Relaxed structures: R-3m KBiS2(10-14) on F-43m CdS(110)

2 cells of KBiS2(10-14) on 3 of CdS(110), with [1-210] along [1-10]; the film is strained by +0.9% and +0.5% in the plane and +0.0% along its normal. The learned potential PET-MAD placed the film on the substrate, for up to three pairs of terminations. DFT then relaxed up to 6 Å on each side of the interface, with the rest of the substrate held and the rest of the film rigid, and the same atoms of each slab alone.

The interface (14 Bi, 33 Cd, 14 K and 61 S atoms), relaxed in r2SCAN+rVV10:
122
Lattice="4.1451 0 0 0 17.5861 0 0 0 56" pbc="T T F"
S 2.08 1.59 7.238
S 2.08 7.452 7.238
S 2.08 13.314 7.238
Cd 0.007 0.443 7.887
Cd 0.007 6.305 7.887
Cd 0.007 12.167 7.887
Cd 2.078 2.965 9.335
Cd 2.078 8.827 9.335
Cd 2.078 14.689 9.335
S 0.005 4.418 9.504
S 0.005 10.28 9.504
S 0.005 16.142 9.504
S 2.076 1.511 11.475
S 2.076 7.373 11.475
S 2.076 13.235 11.475
Cd 0.003 0.048 11.569
Cd 0.003 5.91 11.569
Cd 0.003 11.772 11.569
Cd 2.072 2.931 13.58
S 0 4.397 13.58
Cd 2.072 8.793 13.58
S 0 10.258 13.58
Cd 2.072 14.655 13.58
S 0 16.121 13.58
Cd 0 0 15.652
S 2.072 1.466 15.652
Cd 0 5.862 15.652
S 2.072 7.328 15.652
Cd 0 11.724 15.652
S 2.072 13.19 15.652
Cd 2.072 2.931 17.725
S 0 4.397 17.725
Cd 2.072 8.793 17.725
S 0 10.258 17.725
Cd 2.072 14.655 17.725
S 0 16.121 17.725
Cd 0 0 19.797
S 2.072 1.466 19.797
Cd 0 5.862 19.797
S 2.072 7.328 19.797
Cd 0 11.724 19.797
S 2.072 13.19 19.797
Cd 2.072 2.931 21.87
S 0 4.397 21.87
Cd 2.072 8.793 21.87
S 0 10.258 21.87
Cd 2.072 14.655 21.87
S 0 16.121 21.87
Cd 0.008 0.025 23.948
S 2.081 7.183 23.861
Cd 0.01 11.798 23.873
S 2.083 13.18 23.858
S 2.08 1.54 24.016
Cd 0.008 5.723 24.05
Cd 2.092 8.934 25.639
S 0.019 10.281 25.859
S 0.018 15.963 25.875
Cd 2.091 14.514 26.014
Cd 2.088 2.9 26.188
S 0.017 4.466 26.324
S 2.101 7.825 27.915
S 2.095 12.953 27.927
Cd 0.029 6.432 27.988
Cd 0.029 17.295 27.984
S 2.1 1.206 28.078
Cd 0.023 11.57 28.059
K 2.105 4.242 30.255
S 0.033 15.974 30.291
S 0.03 6.622 30.642
Bi 2.107 8.594 30.631
S 0.031 10.603 30.566
Bi 2.103 0.257 30.838
K 2.109 13.461 30.768
S 0.033 2.151 31.008
S 2.107 0.008 33.55
S 2.108 8.822 33.512
K 0.036 15.219 33.602
Bi 0.035 2.054 33.689
K 0.036 6.316 33.675
Bi 0.036 10.747 33.676
S 2.107 3.948 33.802
S 2.108 12.729 33.815
S 0.036 1.955 36.511
S 0.036 10.748 36.511
Bi 2.108 3.922 36.65
K 2.108 8.321 36.652
Bi 2.108 12.715 36.65
K 2.108 17.114 36.652
S 0.037 5.891 36.793
S 0.037 14.684 36.793
S 2.109 3.893 39.501
S 2.109 12.685 39.501
K 0.036 1.466 39.642
Bi 0.035 5.859 39.64
K 0.036 10.259 39.642
Bi 0.035 14.652 39.64
S 2.109 7.828 39.783
S 2.109 16.621 39.783
S 0.036 5.83 42.49
S 0.036 14.623 42.49
K 2.108 3.403 42.632
Bi 2.108 7.796 42.63
K 2.108 12.196 42.632
Bi 2.108 16.59 42.63
S 0.037 0.972 42.773
S 0.037 9.765 42.773
S 2.113 7.759 45.532
S 2.113 16.552 45.532
K 0.042 5.362 45.615
K 0.042 14.155 45.615
Bi 0.038 0.85 45.75
Bi 0.038 9.643 45.75
S 2.113 2.927 45.859
S 2.113 11.72 45.859
S 0.037 0.876 48.421
S 0.037 9.669 48.421
Bi 2.11 3.007 48.466
Bi 2.11 11.8 48.466
S 0.037 4.808 48.656
S 0.037 13.601 48.656
K 2.114 7.269 48.762
K 2.114 16.062 48.762

The strained slab of R-3m KBiS2(10-14) alone (14 Bi, 14 K and 28 S atoms), relaxed in r2SCAN+rVV10:
56
Lattice="4.1451 0 0 0 17.5861 0 0 0 32" pbc="T T F"
K 2.124 4.441 6.896
K 2.128 13.234 6.895
S 0.047 6.918 6.998
S 0.049 15.712 6.998
S 0.053 2.043 7.235
Bi 2.078 8.727 7.197
S 0.056 10.836 7.234
Bi 2.1 17.52 7.198
S 2.115 0.008 9.804
S 2.11 8.801 9.804
Bi 0.044 2.082 9.915
Bi 0.043 10.875 9.915
K 0.042 6.37 10.034
K 0.043 15.163 10.034
S 2.116 3.962 10.109
S 2.115 12.756 10.109
S 0.043 1.958 12.875
S 0.043 10.751 12.875
Bi 2.114 3.925 13.014
K 2.115 8.324 13.016
Bi 2.114 12.718 13.014
K 2.115 17.117 13.016
S 0.043 5.893 13.157
S 0.043 14.686 13.157
S 2.115 3.895 15.864
S 2.115 12.688 15.864
K 0.042 1.468 16.006
Bi 0.042 5.862 16.004
K 0.042 10.261 16.006
Bi 0.042 14.655 16.004
S 2.115 7.83 16.147
S 2.115 16.623 16.147
S 0.043 5.832 18.854
S 0.043 14.625 18.854
K 2.115 3.405 18.996
Bi 2.114 7.799 18.994
K 2.115 12.198 18.996
Bi 2.114 16.592 18.994
S 0.043 0.975 19.137
S 0.043 9.768 19.137
S 2.119 7.762 21.896
S 2.119 16.555 21.896
K 0.048 5.365 21.979
K 0.048 14.158 21.979
Bi 0.045 0.853 22.114
Bi 0.045 9.646 22.114
S 2.119 2.93 22.224
S 2.119 11.723 22.224
S 0.043 0.879 24.785
Bi 2.116 3.01 24.83
S 0.043 9.672 24.785
Bi 2.116 11.803 24.83
S 0.044 4.81 25.02
S 0.044 13.603 25.02
K 2.12 7.271 25.126
K 2.12 16.064 25.126
